Relaxed surfaces of NaIn3 (Pnma)

Miller indices refer to the conventional cell with roughly a = 7.5 Å, b = 5.0 Å, c = 11.4 Å. A slab's termination, or an adsorbate's site, needn't be the most stable one. Unless it was free, the lattice is the bulk crystal's, which may come from another functional.

A (010) slab (36 In and 12 Na atoms), relaxed in r2SCAN:
48
Lattice="7.6246 0 0 0 11.4473 0 0 0 27.1017" pbc="T T F"
In 5.395 6.163 7.293
Na 1.962 7.499 7.292
Na 5.774 9.672 7.292
In 1.583 11.008 7.293
In 7.022 1.639 7.364
In 3.209 4.084 7.364
In 4.071 1.213 7.513
In 0.259 4.511 7.513
In 4.285 7.618 9.743
In 0.473 9.553 9.743
Na 1.7 2.062 9.84
Na 5.512 3.662 9.84
In 7.244 6.692 9.85
In 3.431 10.479 9.85
In 6.174 0.392 9.959
In 2.362 5.332 9.959
In 5.212 6.151 12.264
Na 2.022 7.753 12.273
Na 5.834 9.418 12.273
In 1.4 11.02 12.264
In 4.124 1.002 12.352
In 7.137 1.871 12.368
In 3.325 3.853 12.368
In 0.312 4.722 12.352
In 4.3 7.594 14.734
In 0.488 9.577 14.734
In 6.225 0.427 14.838
Na 1.791 2.029 14.829
Na 5.603 3.695 14.829
In 2.412 5.296 14.838
In 7.313 6.726 14.75
In 3.501 10.445 14.75
In 5.263 6.116 17.142
In 1.451 11.055 17.142
In 4.193 0.968 17.252
In 0.381 4.756 17.252
Na 2.112 7.785 17.261
Na 5.925 9.386 17.261
In 7.152 1.895 17.359
In 3.34 3.829 17.359
In 7.365 6.936 19.589
In 3.553 10.235 19.589
In 4.415 7.363 19.738
In 0.603 9.808 19.738
In 6.042 0.44 19.809
Na 1.85 1.775 19.81
Na 5.663 3.948 19.81
In 2.23 5.284 19.809

A (001) slab (12 In and 4 Na atoms), relaxed in r2SCAN with the first 6 atoms held:
16
Lattice="4.9127 0 0 0 7.6246 0 0 0 24.5525" pbc="T T F"
In 1.228 7.3 10.454
In 1.228 4.284 11.256
Na 3.685 2.018 11.419
Na 3.685 5.83 13.134
In 1.228 0.472 13.297
In 1.228 3.488 14.098
Na 1.228 5.601 7.429
In 3.685 3.369 7.78
In 3.685 0.356 7.985
In 1.228 2.241 8.994
In 3.685 5.542 9.903
In 3.685 1.73 14.649
In 1.228 6.054 15.558
In 3.685 4.169 16.568
In 3.685 7.181 16.772
Na 1.228 1.789 17.123

A (211) slab (48 In and 16 Na atoms), relaxed in r2SCAN:
64
Lattice="12.4569 0 0 -3.8749 11.8177 0 0 0 25.4812" pbc="T T F"
In 4.039 10.764 7.4
In -0.154 8.506 7.686
Na 1.201 5.342 7.927
In 5.632 8.37 7.9
In 1.195 1.755 8.059
Na 7.429 5.072 8.13
In -2.149 10.599 8.127
In 8.253 1.744 8.335
Na 0.925 11.781 8.311
In 3.725 3.229 8.475
In 10.938 3.213 8.525
Na 7.141 11.483 8.486
In -1.863 6.196 8.593
In 8.514 8.328 8.746
In 4.305 6.04 9.048
In 2.514 8.825 9.12
In 6.009 2.478 10.188
In 3.81 11.453 10.537
In 2.119 0.146 10.745
In -0.162 2.081 11.015
Na -0.583 8.779 11.044
In 2.104 6.545 11.09
In -0.568 5.212 11.179
In 6.31 5.3 11.217
Na 5.634 8.533 11.263
In 9.001 6.662 11.438
Na 9.078 3.141 11.514
In 8.749 9.788 11.486
Na 2.844 3.31 11.636
In 6.507 11.774 11.799
In 4.755 0.334 12.073
In 2.471 9.335 12.281
In 4.173 5.932 13.2
In 5.765 3.115 13.408
In 0.138 3.492 13.683
Na 7.676 0.139 13.846
Na 1.441 0.308 13.967
In 10.353 5.479 13.995
In -2.356 8.604 14.043
Na 1.011 6.734 14.218
In 0.335 9.967 14.264
In 7.213 10.055 14.302
Na 7.228 6.488 14.437
In 4.541 8.722 14.392
In 10.681 1.368 14.466
In 8.4 3.303 14.736
In 2.835 3.814 14.944
In 4.511 0.971 15.293
In 4.13 6.442 16.362
In 2.34 9.227 16.433
In -1.869 6.938 16.735
In 8.508 9.071 16.888
In 6.795 0.221 17.007
In 12.039 0.236 16.956
Na -0.496 3.784 16.995
In 2.266 1.706 17.146
Na 5.72 3.486 17.17
In 9.324 1.694 17.422
In 8.794 4.668 17.354
Na -0.784 10.195 17.351
In 1.013 6.896 17.581
Na 5.444 9.925 17.554
In 6.799 6.761 17.795
In 2.606 4.503 18.081

A (100) slab (24 In and 8 Na atoms), relaxed in r2SCAN:
32
Lattice="4.9127 0 0 0 11.4473 0 0 0 30.2922" pbc="T T F"
Na 1.228 9.499 7.689
In 1.228 6.24 8.267
In 3.685 7.73 8.945
In 1.228 0.883 9.239
In 1.228 3.739 9.708
In 3.685 10.61 9.706
In 3.685 5.313 10.696
Na 1.228 7.742 11.305
Na 3.685 2.061 11.475
In 1.228 11.014 11.938
In 3.685 9.473 12.678
In 1.228 4.708 12.885
In 3.685 6.653 13.53
In 1.228 1.886 13.811
In 3.685 0.347 14.635
Na 1.228 9.401 14.986
Na 3.685 3.677 15.307
In 1.228 6.07 15.657
In 3.685 7.61 16.481
In 1.228 0.93 16.763
In 3.685 10.432 17.407
In 1.228 3.749 17.614
In 3.685 5.29 18.354
Na 1.228 7.785 18.818
Na 3.685 2.018 18.987
In 1.228 11.037 19.596
In 1.228 4.887 20.587
In 3.685 9.463 20.584
In 3.685 6.607 21.053
In 1.228 2.007 21.347
In 3.685 0.516 22.026
Na 3.685 3.775 22.603

A (011) slab (36 In and 12 Na atoms), relaxed in r2SCAN:
48
Lattice="7.6246 0 0 0 12.4569 0 0 0 27.6873" pbc="T T F"
Na 5.943 0.645 7.567
Na 5.494 6.873 7.567
In 1.606 2.036 7.972
In 2.206 8.265 7.972
In 4.188 3.367 8.694
In 7.249 9.596 8.694
In 7.124 4.013 8.761
In 4.313 10.242 8.761
In 3.205 5.979 9.675
In 0.608 12.208 9.675
In 3.562 0.459 10.024
In 0.25 6.688 10.024
In 6.259 1.814 10.668
In 5.178 8.043 10.668
Na 1.785 3.295 11.233
Na 2.027 9.524 11.233
Na 5.575 4.85 11.847
Na 5.862 11.079 11.847
In 1.5 0.093 12.549
In 2.312 6.321 12.549
In 4.176 1.428 13.105
In 7.261 7.656 13.105
In 7.195 2.175 13.467
In 4.242 8.404 13.467
In 3.383 4.053 14.22
In 0.43 10.282 14.22
In 0.363 4.801 14.582
In 3.449 11.029 14.582
In 5.313 6.136 15.138
In 6.124 12.364 15.138
Na 1.763 1.378 15.84
Na 2.049 7.607 15.84
Na 5.598 2.933 16.454
Na 5.839 9.162 16.454
In 2.447 4.414 17.02
In 1.365 10.643 17.02
In 7.374 5.769 17.663
In 4.063 11.998 17.663
In 7.017 0.249 18.012
In 4.42 6.478 18.012
In 3.312 2.215 18.926
In 0.501 8.444 18.926
In 0.375 2.861 18.993
In 3.437 9.09 18.993
In 5.418 4.192 19.716
In 6.019 10.421 19.716
Na 2.131 5.584 20.121
Na 1.682 11.812 20.121

A (101) slab (24 In and 8 Na atoms), relaxed in r2SCAN with the first 12 atoms held:
32
Lattice="4.9127 0 0 0 13.7541 0 0 0 27.0768" pbc="T T F"
In 3.685 5.809 11.256
In 1.228 3.718 11.868
Na 3.685 0.673 12.13
In 3.685 10.955 12.408
In 1.228 6.422 13.285
In 3.685 8.148 13.321
In 1.228 12.592 13.756
In 1.228 1.794 14.107
Na 3.685 4.214 14.352
Na 1.228 9.54 15.117
In 3.685 11.96 15.363
In 3.685 1.162 15.714
In 1.228 11.728 7.592
In 1.228 8.788 7.712
Na 3.685 0.169 7.95
Na 1.228 5.437 8.742
In 3.685 7.775 8.993
In 3.685 10.778 9.347
In 3.685 3.227 9.614
In 1.228 1.556 9.699
In 1.228 12.404 10.684
Na 1.228 8.921 11.08
In 3.685 7.241 16.19
In 1.228 5.51 16.327
In 1.228 2.649 17.288
Na 1.228 13.086 17.257
In 3.685 9.895 17.455
In 1.228 7.777 18.459
Na 3.685 4.816 18.59
In 3.685 1.449 18.758
In 3.685 12.244 19.433
In 1.228 10.531 19.473

A (102) slab (36 In and 12 Na atoms), relaxed in r2SCAN with the first 16 atoms held:
48
Lattice="4.9127 0 0 0 19.0677 0 0 0 27.7689" pbc="T T F"
Na 1.228 7.104 11.987
Na 3.685 16.817 12.121
In 3.685 9.557 12.622
In 1.228 14.453 12.695
In 3.685 1.299 12.812
In 3.685 4.32 13.248
In 1.228 11.548 13.348
In 1.228 18.727 13.352
In 3.685 7.213 14.417
In 3.685 14.392 14.421
In 1.228 2.552 14.521
In 1.228 5.573 14.957
In 3.685 11.487 15.074
In 1.228 16.383 15.147
Na 1.228 9.124 15.648
Na 3.685 18.836 15.781
Na 1.228 1.295 7.526
Na 3.685 10.726 7.622
In 3.685 3.44 8.021
In 1.228 7.982 8.172
In 3.685 17.38 8.335
In 1.228 12.756 8.355
In 3.685 14.438 8.361
In 1.228 5.032 8.476
In 3.685 1.018 9.801
In 3.685 8.384 9.898
In 1.228 15.457 9.975
In 1.228 18.408 10.332
In 3.685 5.429 10.39
In 1.228 10.387 10.389
Na 1.228 2.986 11.07
Na 3.685 12.74 11.207
Na 1.228 13.2 16.562
Na 3.685 3.886 16.699
In 1.228 1.444 17.379
In 3.685 7.532 17.436
In 3.685 15.553 17.38
In 3.685 10.483 17.794
In 1.228 17.556 17.871
In 1.228 5.855 17.968
In 3.685 1.84 19.293
In 1.228 8.56 19.434
In 1.228 11.502 19.408
In 3.685 13.184 19.414
In 3.685 17.958 19.597
In 1.228 3.433 19.748
Na 1.228 15.215 20.147
Na 3.685 5.578 20.243

A (201) slab (72 In and 24 Na atoms), relaxed in r2SCAN:
96
Lattice="4.9127 0 0 0 48.2617 0 0 0 25.712" pbc="T T F"
In 3.685 4.155 7.662
Na 1.228 31.562 7.819
In 1.228 2.433 7.924
Na 1.228 7.378 8.056
In 1.228 45.151 8.17
Na 1.228 41.719 8.266
In 1.228 34.812 8.505
In 1.228 37.761 8.467
In 3.685 39.367 8.521
In 1.228 20.946 8.598
Na 1.228 17.51 8.66
In 1.228 13.686 8.884
In 1.228 23.893 9.041
In 1.228 47.955 8.983
In 3.685 15.294 9.056
In 1.228 10.735 9.155
Na 3.685 26.13 9.216
In 3.685 43.949 9.191
In 1.228 28.558 9.307
In 3.685 33.214 9.303
In 3.685 19.66 9.531
In 3.685 30.195 9.529
In 3.685 6.236 9.831
In 3.685 9.178 9.843
In 1.228 4.471 10.046
Na 3.685 1.76 10.222
Na 3.685 36.46 10.352
In 3.685 46.722 10.385
In 3.685 22.601 10.488
In 3.685 41.43 10.733
Na 3.685 12.434 10.934
In 1.228 39.493 11.029
In 3.685 17.332 11.349
In 1.228 34.232 11.439
In 1.228 15.332 11.491
Na 1.228 44.474 11.498
In 1.228 26.664 11.661
Na 1.228 30.837 11.791
Na 1.228 20.235 11.909
In 3.685 28.43 11.984
In 1.228 10.213 12.074
Na 1.228 6.84 12.242
In 1.228 23.735 12.181
In 1.228 47.925 12.234
In 3.685 4.394 12.406
In 3.685 32.865 12.447
In 1.228 2.649 12.456
In 1.228 37.014 12.643
In 3.685 8.838 13.069
In 1.228 12.987 13.265
In 1.228 41.458 13.306
In 3.685 43.203 13.256
In 3.685 22.117 13.531
Na 3.685 39.013 13.47
In 3.685 46.189 13.478
In 3.685 35.64 13.638
In 1.228 17.422 13.728
Na 3.685 25.618 13.803
Na 3.685 15.016 13.921
In 3.685 19.189 14.051
Na 3.685 1.379 14.214
In 3.685 30.52 14.221
In 3.685 11.62 14.273
In 1.228 28.521 14.363
In 3.685 6.36 14.683
Na 1.228 33.419 14.778
In 1.228 4.423 14.979
In 1.228 23.251 15.224
In 1.228 47.392 15.327
Na 1.228 9.392 15.36
Na 1.228 44.092 15.49
In 3.685 41.382 15.666
In 1.228 36.675 15.869
In 1.228 39.617 15.881
In 1.228 15.657 16.183
In 1.228 26.193 16.181
In 1.228 12.639 16.409
In 3.685 17.294 16.405
In 1.228 1.904 16.521
Na 1.228 19.722 16.496
In 3.685 35.117 16.557
In 3.685 21.96 16.671
In 1.228 30.559 16.656
In 3.685 46.159 16.729
In 3.685 32.167 16.828
In 3.685 24.906 17.114
Na 3.685 28.342 17.052
In 1.228 6.486 17.191
In 3.685 8.092 17.245
In 3.685 11.041 17.207
Na 3.685 4.133 17.446
In 3.685 0.702 17.542
Na 3.685 38.474 17.656
In 3.685 43.42 17.787
Na 3.685 14.291 17.893
In 1.228 41.697 18.05

A (110) slab (36 In and 12 Na atoms), relaxed in r2SCAN:
48
Lattice="9.0702 0 0 0 11.4473 0 0 0 27.7204" pbc="T T F"
In 6.129 3.86 7.798
In 6.573 1.006 8.148
In 7.833 6.149 8.469
Na 3.362 2.038 8.605
Na 8.139 9.599 8.714
In 3.873 5.305 8.975
In 0.071 1.695 9.383
In 4.864 10.528 9.648
In 5.539 7.639 9.743
In 0.959 4.575 9.759
In 1.957 11.023 10.361
Na 2.251 7.707 10.524
Na 6.78 3.679 10.983
In 7.146 0.44 11.269
In 3.448 3.834 11.572
In 8.09 6.756 11.587
In 8.893 9.591 12.007
In 4.178 1.042 12.099
In 5.086 6.161 12.418
Na 0.821 1.982 12.725
Na 5.628 9.399 12.88
In 1.252 5.264 13.036
In 2.317 10.484 13.588
In 6.67 1.882 13.847
In 2.944 7.606 13.874
In 7.297 4.76 14.133
In 8.362 10.988 14.684
Na 3.986 3.676 14.84
Na 8.793 7.706 14.996
In 4.528 0.438 15.302
In 5.436 6.766 15.621
In 0.721 3.867 15.714
In 1.524 1.032 16.134
In 6.166 9.557 16.149
In 2.468 6.164 16.452
Na 2.834 9.402 16.737
Na 7.363 1.983 17.197
In 7.657 5.299 17.359
In 4.075 1.915 17.978
In 8.655 10.298 17.961
In 4.75 4.804 18.072
In 0.473 7.418 18.337
In 5.741 11.029 18.746
Na 1.475 3.876 19.006
Na 6.252 7.762 19.115
In 1.781 0.426 19.251
In 3.041 6.73 19.572
In 3.485 9.584 19.922
